Relaxed structures: amorphous La57Ti43 oxide

A learned potential made each cell by melting and quenching, and DFT then relaxed it at 0 K.

A cell of the glass, with its volume free (La22O65Ti16), relaxed in r2SCAN+rVV10:
103
Lattice="11.4439 0 0 0 11.4439 0 0 0 11.4439" pbc="T T T"
Ti 1.106 0.497 0.042
O 6.488 8.701 0.123
O 5.777 6.053 0.332
La 9.237 0.557 0.358
O 1.394 4.751 0.509
O 1.935 2.081 0.6
O 8.465 2.764 0.595
O 11.256 7.469 0.796
O 0.296 10.593 0.858
O 3.907 3.951 1.191
O 5.303 1.534 1.303
Ti 4.915 8.675 1.268
La 2.064 6.986 1.377
O 8.124 7.038 1.435
Ti 7.906 9.139 1.54
O 7.579 10.955 1.542
O 4.495 10.369 1.568
O 10.209 4.235 1.769
O 6.513 3.865 2.176
Ti 8.471 3.598 2.287
O 10.512 0.905 2.541
Ti 4.504 2.646 2.458
O 4.156 7.525 2.539
La 0.848 3.103 2.638
O 9.303 9.012 2.709
La 6.148 6.12 2.833
La 10.112 6.515 2.841
O 6.521 8.827 2.792
O 2.985 1.862 2.982
La 11.404 10.004 3.106
O 0.955 5.543 3.157
O 1.485 8.344 3.166
La 6.047 11.37 3.213
O 8.217 2.146 3.391
O 8.289 5.075 3.507
O 5.315 2.059 4.089
Ti 9.733 1.272 4.197
O 10.749 2.741 4.423
O 2.202 3.698 4.665
O 1.851 11.026 4.7
O 7.917 11.095 4.695
O 5.239 4.816 4.751
Ti 1.708 5.357 4.793
La 3.079 8.928 4.767
O 10.046 7.678 4.887
La 7.928 8.663 5.093
O 10.548 11.169 5.134
La 7.076 3.326 5.199
O 5.94 7.314 5.22
La 3.296 1.467 5.33
O 4.719 10.672 5.254
O 3.031 6.492 5.5
Ti 4.823 6.101 5.912
O 8.896 1.753 5.967
O 0.438 5.377 6.093
Ti 0.627 11.144 6.163
O 1.09 1.563 6.398
O 8.606 4.536 6.387
O 1.095 9.187 6.392
Ti 7.773 0.244 6.49
La 10.482 3.323 6.748
O 6.856 10.017 6.872
O 6.518 1.453 6.995
La 10.876 7.535 6.971
O 4.024 8.706 7.161
Ti 4.907 10.262 7.184
O 8.66 7.915 7.338
O 3.382 3.195 7.412
O 3.528 0.011 7.576
O 5.019 5.503 7.639
O 0.528 11.146 8.017
O 8.486 0.183 8.208
La 1.694 5.199 8.214
La 8.167 5.587 8.341
La 1.93 1.506 8.611
Ti 4.564 3.714 8.644
O 10.673 5.207 8.584
Ti 7.601 1.857 8.725
La 1.963 9.463 8.684
O 6.426 3.471 8.756
O 9.096 2.853 8.928
O 2.215 7.158 8.866
La 7.736 9.325 9.061
O 5.376 9.993 9.116
O 6.749 7.148 9.385
O 11.271 8.7 9.351
La 4.515 7.245 9.52
O 1.297 3.493 9.695
O 3.683 4.871 9.874
O 4.121 2.383 9.977
O 9.124 7.288 10.19
O 6.985 1.184 10.275
O 2.393 11.274 10.349
O 11.21 1.343 10.641
La 10.442 3.98 10.705
O 8.045 5.023 10.714
La 4.803 0.078 10.842
Ti 10.395 8.342 10.863
Ti 2.621 3.684 11.219
Ti 7.391 6.682 11.201
La 6.238 3.507 11.349
O 9.107 9.664 11.276
O 3.613 8.288 11.428

A cell of the glass, with its volume free (La20O62Ti16), relaxed in r2SCAN+rVV10:
98
Lattice="11.1244 0 0 0 11.1244 0 0 0 11.1244" pbc="T T T"
O 5.723 6.373 0.08
O 2.173 10.347 0.085
O 8.172 3.569 0.271
O 9.535 7.34 0.388
La 0.312 8.649 0.412
O 10.66 10.99 0.355
Ti 1.11 0.715 0.578
O 4.573 0.059 0.672
La 10.042 5.029 0.679
O 1.202 6.297 0.653
La 6.803 10.673 0.932
O 4.162 8.486 1.044
O 5.521 3.736 1.107
O 11.069 2.276 1.236
O 8.209 1.249 1.361
O 7.334 8.42 1.376
O 2.562 1.953 1.493
O 7.73 5.693 1.651
O 3.501 5.863 2.144
Ti 8.826 7.62 2.181
Ti 1.79 6.388 2.426
O 1.729 8.221 2.434
O 1.022 0.18 2.543
La 5.699 6.974 2.51
O 9.945 9.055 2.452
La 3.298 10.438 2.631
Ti 1.062 2.399 2.701
La 7.455 3.399 2.721
La 9.65 0.295 2.881
O 1.27 4.246 2.874
O 10.418 6.446 2.855
O 9.694 3.962 2.964
La 3.958 3.641 3.162
O 7.273 10.593 3.318
O 5.598 1.779 3.369
O 4.795 8.952 3.724
O 5.801 4.932 3.943
Ti 10.827 4.929 3.946
O 7.979 7.476 3.967
O 2.581 1.724 4.164
O 11.119 1.949 4.165
O 1.334 6.253 4.332
Ti 6.576 0.669 4.409
La 0.394 8.501 4.434
O 8.107 1.692 4.633
O 2.263 10.067 4.694
Ti 1.245 0.452 4.809
O 10.661 10.699 5.037
O 3.545 4.168 5.533
Ti 4.854 9.083 5.511
O 5.278 0.018 5.639
O 10.622 4.535 5.725
Ti 8.111 7.641 5.779
O 4.143 7.338 5.967
O 9.988 7.515 5.98
O 6.568 8.741 6.038
La 5.44 5.314 6.274
La 9.79 1.556 6.373
O 7.692 6.011 6.393
La 3.524 2.036 6.484
La 1.794 5.503 6.516
O 1.422 0.866 6.563
O 1.234 8.392 6.861
O 5.779 2.831 7.049
O 3.979 9.55 7.243
O 8.226 10.991 7.179
O 1.689 3.381 7.671
Ti 10.865 7.901 7.716
La 9.342 5.067 7.864
Ti 4.003 7.743 7.914
O 8.843 8.332 8.006
La 5.964 10.784 8.027
O 8.492 2.898 8.118
O 3.31 6.023 8.187
O 0.152 6.274 8.32
O 5.639 7.336 8.339
O 10.428 0.513 8.421
La 1.8 10.542 8.373
Ti 9.26 10.19 8.488
O 3.841 0.872 8.629
Ti 6.693 2.909 8.587
O 11.018 9.163 9.105
Ti 1.269 3.241 9.395
O 6.517 1.452 9.628
O 5.694 4.079 9.579
O 3.073 8.404 9.555
O 8.019 5.546 9.746
O 10.687 3.784 9.757
O 1.402 1.496 9.983
La 7.409 7.753 10.037
O 5.653 9.545 10.028
O 8.276 10.362 9.96
O 2.627 3.952 10.349
La 9.315 1.715 10.444
La 3.451 6.094 10.628
La 4.212 2.151 10.704
Ti 3.996 9.544 10.812
Ti 6.738 4.778 11.118

A cell of the glass, with its volume free (La20O62Ti16), relaxed in r2SCAN+rVV10:
98
Lattice="11.1754 0 0 0 11.1754 0 0 0 11.1754" pbc="T T T"
La 4.81 1.824 0.101
O 7.221 5.597 0.063
O 9.991 7.35 0.347
O 0.663 10.532 0.357
La 7.549 8.025 0.482
O 6.691 10.215 0.528
O 5.153 7.131 0.697
O 0.284 2.051 0.856
Ti 0.183 6.171 0.92
O 1.45 7.42 1.037
Ti 1.537 0.683 1.301
O 9.059 0.632 1.381
O 9.649 4.651 1.373
O 5.066 4.423 1.571
Ti 3.012 4.277 1.712
O 6.091 1.138 1.936
O 1.222 4.876 2.083
La 10.82 9.201 2.094
Ti 7.571 11.11 2.054
La 3.379 8.684 2.175
O 3.156 2.649 2.341
O 8.329 9.275 2.382
O 2.837 10.957 2.399
O 7.872 6.652 2.747
O 10.703 6.641 2.824
O 0.342 0.243 2.893
Ti 9.282 5.448 2.906
La 10.154 2.104 2.951
O 3.211 6.028 3.04
La 5.578 6.017 3.284
O 5.498 8.455 3.276
Ti 1.397 6.316 3.507
O 8.059 0.755 3.748
O 1.339 8.183 3.716
La 5.354 1.88 3.94
O 9.226 4.069 4.082
Ti 8.446 8.082 4.066
O 9.818 9.243 4.375
O 5.06 4.088 4.572
La 1.886 0.058 4.693
O 3.533 9.303 4.906
Ti 5.398 9.255 4.918
O 0.965 5.435 5.009
O 0.642 2.109 5.163
O 9.246 6.801 5.155
O 5.76 11.007 5.167
O 7.316 8.817 5.267
O 3.469 1.676 5.44
O 6.576 6.02 5.373
La 8.425 10.96 5.864
La 2.419 3.704 5.999
Ti 6.12 4.379 6.091
La 11.053 8.206 6.083
O 11.066 10.915 6.19
O 6.372 2.503 6.272
La 9.99 4.63 6.323
O 5.171 8.424 6.632
O 2.044 7.503 6.653
O 9.342 1.866 6.809
Ti 3.33 8.721 6.816
Ti 11.105 1.473 6.916
O 4.744 4.763 7.191
O 2.79 10.461 7.154
La 4.744 0.746 7.269
La 7.219 7.305 7.268
O 0.547 3.273 7.392
O 7.73 4.742 7.424
O 9.079 8.955 7.36
O 10.615 6.359 7.789
O 7.064 0.054 7.942
La 7.559 2.518 8.401
O 2.393 4.75 8.372
O 3.663 2.509 8.52
O 0.472 0.941 8.711
O 3.354 8.364 8.715
Ti 4.109 4.286 8.841
La 1.497 6.754 8.954
O 0.286 8.851 8.954
Ti 9.629 8.623 9.051
O 8.415 7.259 9.328
O 9.582 2.977 9.517
La 2.145 10.415 9.54
O 4.914 0.064 9.585
O 6.121 8.672 9.558
O 4.475 6.095 9.673
La 1.255 3.03 9.766
Ti 6.677 10.714 9.787
O 5.662 3.748 9.938
O 8.782 9.902 10.023
La 9.213 5.18 10.057
Ti 4.563 8.009 10.162
O 7.279 1.207 10.316
La 9.884 0.824 10.458
O 0.385 5.248 10.49
O 2.571 1.137 10.96
O 3.141 4.051 11.063
O 3.542 9.169 11.114
Ti 5.498 5.29 11.156

A cell of the glass, with its volume free (La22O65Ti16), relaxed in r2SCAN+rVV10:
103
Lattice="11.3134 0 0 0 11.3134 0 0 0 11.3134" pbc="T T T"
Ti 6.4 4.874 0.098
O 10.386 6.372 0.052
O 8.355 11.209 0.195
O 2.171 5.304 0.472
O 4.955 3.863 0.831
O 8.432 8.052 0.788
Ti 3.755 9.967 0.824
La 1.444 7.504 0.979
La 1.369 0.878 1.191
O 3.902 0.622 1.416
O 10.924 2.699 1.431
O 2.084 9.774 1.473
O 7.476 4.841 1.576
La 8.9 1.559 1.787
O 10.738 11.067 1.89
O 6.428 1.362 2.006
La 7.079 9.703 2.034
La 9.311 6.248 2.319
O 4.759 9.549 2.3
La 3.158 4.417 2.453
O 0.215 5.066 2.842
O 2.664 6.795 2.814
O 10.929 7.86 2.923
Ti 4.867 0.862 3.009
O 1.611 2.462 3.016
Ti 11.187 3.351 3.288
O 9.318 3.413 3.463
O 6.675 7.856 3.516
O 8.546 11.177 3.497
La 6.597 3.842 3.648
O 4.518 2.518 3.657
O 4.816 5.427 3.874
La 4.335 7.951 3.938
La 10.593 9.978 4.113
O 6.056 11.098 4.144
O 3.6 0.025 4.187
O 8.204 5.733 4.362
La 1.03 6.636 4.524
O 1.613 8.814 4.811
O 2.561 4.355 4.951
La 2.363 1.759 5.122
Ti 7.532 7.321 5.131
O 8.688 8.667 5.091
Ti 7.753 0.348 5.155
O 0.018 3.098 5.206
O 7.472 2.116 5.313
O 0.953 11.25 5.647
Ti 4.145 5.018 5.674
Ti 4.865 10.942 5.67
La 9.307 4.346 5.928
O 5.938 4.445 5.992
O 3.45 6.707 5.965
O 3.847 9.465 6.084
O 9.247 11.138 6.101
O 5.948 7.707 6.349
O 4.255 1.11 6.445
O 11.219 5.804 6.397
Ti 1.666 9.659 6.395
O 6.589 10.858 6.527
O 8.364 6.69 6.836
O 11.278 9.191 6.989
La 1.346 4.119 7.192
Ti 4.217 7.938 7.329
O 3.755 4.164 7.367
La 5.777 2.457 7.514
La 8.194 9.235 7.53
La 10.935 0.397 7.732
O 7.887 3.845 7.738
O 2.335 8.263 7.8
O 1.399 1.986 7.954
La 6.651 5.861 8.09
O 2.057 10.801 8.184
La 0.169 7.195 8.367
O 9.317 1.896 8.643
O 4.52 6.703 8.659
O 4.539 9.22 8.761
O 10.359 4.33 8.924
O 1.528 5.384 9.098
O 9.22 10.662 9.062
O 6.654 0.891 9.239
O 3.959 2.007 9.196
Ti 8.774 3.599 9.294
Ti 2.323 1.235 9.397
O 7.056 7.897 9.438
O 9.622 8.105 9.396
Ti 2.605 9.481 9.385
O 5.946 3.909 9.729
Ti 8.309 0.811 9.838
La 3.611 4.724 9.905
O 1.043 8.75 10.102
O 8.052 5.367 10.172
Ti 5.36 8.25 10.217
O 0.395 0.382 10.262
O 3.118 11.019 10.5
Ti 8.729 7.105 10.571
O 2.012 2.533 10.774
O 8.296 2.536 10.863
La 0.267 4.201 11.01
O 3.492 8.383 11.005
La 5.364 1.631 11.095
O 5.562 6.443 11.143
La 10.402 9.962 11.053
O 5.711 9.693 11.246

A cell of the glass, with its volume free (La22O65Ti16), relaxed in r2SCAN+rVV10:
103
Lattice="11.411 0 0 0 11.411 0 0 0 11.411" pbc="T T T"
Ti 9.259 10.926 0.025
La 3.953 0.369 0.344
O 5.459 10.004 0.332
O 8.851 3.546 0.489
O 10.972 9.948 0.604
O 5.561 1.836 1.149
Ti 7.788 4.84 1.078
O 8.142 0.277 1.153
La 0.55 2.349 1.158
O 10.731 7.316 1.167
O 1.77 0.184 1.38
La 4.523 4.093 1.449
O 2.099 5.453 1.38
Ti 1.113 6.993 1.418
La 6.964 8.791 1.389
O 2.075 8.663 1.552
Ti 0.904 10.096 1.814
O 5.231 7.254 1.859
O 2.711 2.678 2.593
O 6.667 4.038 2.552
O 0.022 3.991 2.734
O 8.481 5.8 2.676
O 8.825 9.466 2.815
La 6.973 1.491 3.081
O 0.829 6.961 3.325
O 11.256 1.467 3.355
O 8.899 3.099 3.537
La 9.91 7.453 3.519
O 0.2 9.766 3.461
O 6.246 10.623 3.517
O 4.179 5.354 3.619
Ti 5.221 7.015 3.664
La 1.891 4.887 3.774
Ti 7.763 4.621 4.027
O 6.825 8.133 4.033
Ti 3.015 1.668 4.091
Ti 10.602 3.005 4.092
Ti 7.819 9.846 4.237
O 4.8 1.672 4.346
O 2.638 11.324 4.486
O 4.126 8.139 4.556
O 6.415 5.754 4.668
O 8.299 0.183 4.863
La 1.749 8.645 4.985
La 10.706 11.395 5.086
O 7.017 3.232 5.237
O 2.599 3.006 5.299
O 0.205 4.394 5.317
O 8.968 5.537 5.391
O 8.925 8.913 5.502
La 4.73 10.643 5.467
La 4.913 4.086 5.585
O 10.336 2.208 5.808
Ti 10.581 5.439 6.301
O 11.127 7.157 6.307
O 2.524 6.736 6.383
La 7.259 7.197 6.439
O 0.488 9.952 6.506
La 8.105 1.852 6.812
O 3.126 9.364 6.798
O 5.222 6.126 6.996
O 5.625 8.855 6.975
Ti 4.036 7.65 7.057
O 6.001 0.489 7.179
La 1.722 3.027 7.524
O 9.707 0.088 7.608
O 3.301 1.004 7.572
La 10.018 9.144 7.668
O 4.143 3.433 7.752
O 11.08 4.898 7.952
Ti 4.965 1.701 8.16
La 1.245 6.834 8.437
O 7.881 8.635 8.431
La 1.961 10.675 8.382
O 6.512 2.846 8.509
O 0.584 1.329 8.675
O 7.683 5.94 8.681
O 3.612 7.438 8.797
O 9.291 2.561 8.935
O 2.19 4.82 9.016
Ti 10.242 1.054 9.121
La 6.057 10.03 9.122
La 5.306 5.093 9.164
O 10.068 7.183 9.522
O 0.18 9.281 9.47
O 5.206 0.924 9.805
Ti 7.921 7.354 9.823
O 8.347 11.394 9.883
La 9.796 4.718 9.961
O 3.472 10.07 10.018
O 6.208 7.774 10.335
La 7.204 2.041 10.753
Ti 2.154 4.632 10.845
O 1.221 7.2 10.865
Ti 10.772 8.297 10.868
O 10.479 0.909 11.009
O 0.337 4.215 11.021
O 3.891 5.546 10.987
O 8.872 8.972 11.056
La 3.827 8.018 11.184
O 2.762 2.989 11.256
O 6.379 4.302 11.291
O 8.298 6.226 11.379
